Relaxed structures from a DFT study of the gas-phase protolysis NiCp2 + HI → NiCpI + CpH

They can include metastable forms and fragments. Learned potentials proposed many of the starting structures.

A free molecule (5 C, 5 H, 1 I and 1 Ni atoms, triplet), relaxed in ωB97X-D3(BJ):
12
pbc="F F F"
Ni 0.6 -1.12 0.048
C -0.019 0.515 -1.206
H 0.189 0.555 -2.275
C 0.824 1.009 -0.17
H 1.792 1.492 -0.307
C 0.199 0.726 1.079
H 0.605 0.956 2.064
C -1.031 0.057 0.814
H -1.731 -0.314 1.562
C -1.166 -0.073 -0.598
H -1.987 -0.563 -1.12
I 1.726 -3.242 0.111

The products' complex (10 C, 11 H, 1 I and 1 Ni atoms, triplet), relaxed in ωB97X-D3(BJ):
23
pbc="F F F"
Ni 1.104 -0.237 -0.59
C -0.599 -1.824 0.268
H 0.201 -2.56 0.368
C -1.432 -1.299 1.408
H -1.891 -2.141 1.959
C -2.475 -0.463 0.719
H -3.252 0.097 1.243
C -2.291 -0.518 -0.617
H -2.894 -0.017 -1.377
C -1.128 -1.377 -0.908
H -0.794 -1.672 -1.905
C 0.546 1.846 -0.872
H -0.217 2.166 -1.581
C 1.94 1.709 -1.141
H 2.425 1.865 -2.105
C 2.576 1.26 0.044
H 3.631 1.009 0.146
C 1.577 1.113 1.052
H 1.745 0.774 2.075
C 0.328 1.499 0.491
H -0.636 1.497 0.996
I 2.38 -1.993 -1.824
H -0.844 -0.732 2.15
